Relaxed surfaces of Ni4Pt5 (I4/mmm)

Miller indices refer to the conventional cell with roughly a = 8.1 Å, c = 3.7 Å. A slab's termination, or an adsorbate's site, needn't be the most stable one. Unless it was free, the lattice is the bulk crystal's, which may come from another functional.

A (301) slab (16 Ni and 20 Pt atoms, net moment 20.6 μB), relaxed in RPBE:
36
Lattice="8.0955 0 0 3.9526 7.065 0 0 0 20.9503" pbc="T T F"
Pt 9.267 5.434 7.121
Pt 1.312 0.77 7.186
Ni 3.993 0.753 7.225
Pt 6.662 0.796 7.166
Ni 2.607 3.117 7.225
Pt 5.243 3.074 7.173
Pt 3.947 5.425 7.166
Ni 8.011 3.074 7.251
Ni 6.594 5.49 7.251
Pt 6.625 3.885 9.332
Pt 2.643 1.55 9.359
Ni 5.351 1.543 9.392
Ni 8.042 1.548 9.396
Ni 3.959 3.916 9.392
Pt 9.388 3.856 9.38
Ni 5.277 6.262 9.396
Pt 7.949 6.31 9.38
Pt 10.713 6.282 9.431
Pt 3.97 2.328 11.519
Ni 5.38 0.002 11.558
Pt 6.734 2.3 11.57
Ni 9.406 2.348 11.554
Ni 2.628 4.694 11.558
Pt 8.059 4.726 11.618
Pt 5.295 4.754 11.57
Ni 6.641 7.062 11.554
Pt 12.04 7.06 11.591
Ni 6.737 0.792 13.725
Ni 8.089 3.12 13.699
Ni 3.981 5.493 13.725
Ni 6.672 5.536 13.699
Pt 4.069 0.749 13.784
Pt 1.323 0.776 13.764
Pt 2.64 3.185 13.784
Pt 5.416 3.176 13.829
Pt 9.44 5.536 13.777

A (301) slab with H added as an adsorbate (1 H, 16 Ni and 20 Pt atoms, net moment 19.4 μB), relaxed in RPBE with the first 18 atoms held:
37
Lattice="8.0955 0 0 3.9526 7.065 0 0 0 20.9503" pbc="T T F"
Pt 1.312 0.77 5.936
Pt 6.662 0.796 5.916
Pt 5.243 3.074 5.923
Pt 3.947 5.425 5.916
Pt 9.267 5.434 5.871
Ni 3.993 0.753 5.975
Ni 2.607 3.117 5.975
Ni 8.011 3.074 6.001
Ni 6.594 5.49 6.001
Pt 2.643 1.55 8.109
Ni 5.351 1.543 8.142
Ni 8.042 1.548 8.146
Ni 3.959 3.916 8.142
Pt 6.625 3.885 8.082
Pt 9.388 3.856 8.13
Ni 5.277 6.262 8.146
Pt 7.949 6.31 8.13
Pt 10.713 6.282 8.181
Pt 0.001 0.001 10.336
Ni 5.386 0.008 10.303
Pt 3.979 2.333 10.273
Pt 6.739 2.307 10.326
Ni 9.407 2.354 10.309
Ni 2.636 4.697 10.303
Pt 5.303 4.755 10.326
Ni 6.647 7.06 10.309
Pt 8.063 4.729 10.366
Pt 4.069 0.748 12.527
Pt 1.325 0.777 12.515
Ni 6.749 0.777 12.473
Ni 8.11 3.142 12.483
Pt 2.639 3.187 12.527
Ni 3.973 5.511 12.473
Ni 6.701 5.544 12.483
Pt 9.455 5.545 12.523
Pt 5.388 3.16 12.637
H 6.728 3.946 13.382

A (301) slab with H added as an adsorbate (1 H, 16 Ni and 20 Pt atoms, net moment 19.6 μB), relaxed in RPBE with the first 18 atoms held:
37
Lattice="8.0955 0 0 3.9526 7.065 0 0 0 20.9503" pbc="T T F"
Pt 1.312 0.77 5.936
Pt 6.662 0.796 5.916
Pt 5.243 3.074 5.923
Pt 3.947 5.425 5.916
Pt 9.267 5.434 5.871
Ni 3.993 0.753 5.975
Ni 2.607 3.117 5.975
Ni 8.011 3.074 6.001
Ni 6.594 5.49 6.001
Pt 2.643 1.55 8.109
Ni 5.351 1.543 8.142
Ni 8.042 1.548 8.146
Ni 3.959 3.916 8.142
Pt 6.625 3.885 8.082
Pt 9.388 3.856 8.13
Ni 5.277 6.262 8.146
Pt 7.949 6.31 8.13
Pt 10.713 6.282 8.181
Pt -0.001 0 10.347
Ni 2.696 0.001 10.307
Ni 5.386 0.007 10.307
Pt 3.988 2.339 10.277
Pt 6.731 2.306 10.327
Ni 1.317 2.352 10.307
Ni 2.636 4.697 10.307
Pt 5.298 4.749 10.327
Pt 8.059 4.726 10.369
Pt 1.332 0.781 12.523
Pt 4.074 0.756 12.532
Ni 6.749 0.799 12.478
Ni 8.107 3.126 12.458
Pt 2.649 3.186 12.532
Ni 3.992 5.5 12.478
Ni 6.687 5.548 12.458
Pt 9.45 5.542 12.525
Pt 5.452 3.197 12.678
H 5.568 3.265 14.239

A (301) slab with H added as an adsorbate (1 H, 16 Ni and 20 Pt atoms, net moment 19.4 μB), relaxed in RPBE with the first 18 atoms held:
37
Lattice="8.0955 0 0 3.9526 7.065 0 0 0 20.9503" pbc="T T F"
Pt 1.312 0.77 5.936
Pt 6.662 0.796 5.916
Pt 5.243 3.074 5.923
Pt 3.947 5.425 5.916
Pt 9.267 5.434 5.871
Ni 3.993 0.753 5.975
Ni 2.607 3.117 5.975
Ni 8.011 3.074 6.001
Ni 6.594 5.49 6.001
Pt 2.643 1.55 8.109
Ni 5.351 1.543 8.142
Ni 8.042 1.548 8.146
Ni 3.959 3.916 8.142
Pt 6.625 3.885 8.082
Pt 9.388 3.856 8.13
Ni 5.277 6.262 8.146
Pt 7.949 6.31 8.13
Pt 10.713 6.282 8.181
Pt 0.005 0.003 10.334
Pt 3.97 2.328 10.262
Pt 6.73 2.292 10.328
Ni 9.403 2.345 10.305
Ni 10.722 4.701 10.311
Pt 5.286 4.755 10.328
Ni 6.638 7.061 10.305
Ni 9.338 7.062 10.311
Pt 8.05 4.721 10.357
Pt 4.053 0.745 12.522
Ni 6.711 0.761 12.499
Ni 8.07 3.143 12.455
Pt 2.629 3.174 12.522
Ni 3.941 5.485 12.499
Ni 6.683 5.508 12.455
Pt 9.391 5.507 12.532
Pt 1.319 0.773 12.586
Pt 5.397 3.165 12.579
H 12.036 7.058 13.388

A (301) slab with O added as an adsorbate (16 Ni, 1 O and 20 Pt atoms, net moment 18.9 μB), relaxed in RPBE with the first 18 atoms held:
37
Lattice="8.0955 0 0 3.9526 7.065 0 0 0 20.9503" pbc="T T F"
Pt 1.312 0.77 5.936
Pt 6.662 0.796 5.916
Pt 5.243 3.074 5.923
Pt 3.947 5.425 5.916
Pt 9.267 5.434 5.871
Ni 3.993 0.753 5.975
Ni 2.607 3.117 5.975
Ni 8.011 3.074 6.001
Ni 6.594 5.49 6.001
Pt 2.643 1.55 8.109
Ni 5.351 1.543 8.142
Ni 8.042 1.548 8.146
Ni 3.959 3.916 8.142
Pt 6.625 3.885 8.082
Pt 9.388 3.856 8.13
Ni 5.277 6.262 8.146
Pt 7.949 6.31 8.13
Pt 10.713 6.282 8.181
Pt 3.992 2.341 10.247
Pt 0.01 0.006 10.323
Ni 5.397 0.007 10.304
Ni 9.414 2.363 10.296
Ni 2.641 4.706 10.304
Ni 6.659 7.062 10.296
Pt 6.748 2.3 10.35
Pt 8.08 4.738 10.382
Pt 5.302 4.766 10.35
Pt 1.375 0.806 12.487
Pt 4.075 0.79 12.512
Pt 2.679 3.171 12.512
Ni 8.111 3.153 12.46
Ni 6.712 5.539 12.46
Ni 6.797 0.842 12.568
Pt 5.442 3.191 12.591
Ni 4.053 5.521 12.568
Pt 9.365 5.492 12.589
O 10.883 6.382 13.633

A (301) slab with O added as an adsorbate (16 Ni, 1 O and 20 Pt atoms, net moment 19.1 μB), relaxed in RPBE with the first 18 atoms held:
37
Lattice="8.0955 0 0 3.9526 7.065 0 0 0 20.9503" pbc="T T F"
Pt 1.312 0.77 5.936
Pt 6.662 0.796 5.916
Pt 5.243 3.074 5.923
Pt 3.947 5.425 5.916
Pt 9.267 5.434 5.871
Ni 3.993 0.753 5.975
Ni 2.607 3.117 5.975
Ni 8.011 3.074 6.001
Ni 6.594 5.49 6.001
Pt 2.643 1.55 8.109
Ni 5.351 1.543 8.142
Ni 8.042 1.548 8.146
Ni 3.959 3.916 8.142
Pt 6.625 3.885 8.082
Pt 9.388 3.856 8.13
Ni 5.277 6.262 8.146
Pt 7.949 6.31 8.13
Pt 10.713 6.282 8.181
Ni 5.389 0.004 10.288
Ni 1.314 2.347 10.281
Pt 3.984 2.325 10.262
Pt 6.733 2.309 10.335
Ni 2.641 4.699 10.308
Pt 5.292 4.749 10.309
Ni 6.644 7.052 10.314
Pt 8.052 4.74 10.383
Pt 12.038 7.052 10.354
Ni 8.147 3.112 12.438
Pt 1.349 0.829 12.493
Pt 4.107 0.754 12.516
Ni 6.767 0.794 12.481
Pt 2.655 3.186 12.505
Pt 9.485 5.545 12.511
Ni 4.027 5.535 12.607
Ni 6.745 5.533 12.576
Pt 5.479 3.091 12.692
O 5.404 4.879 13.678
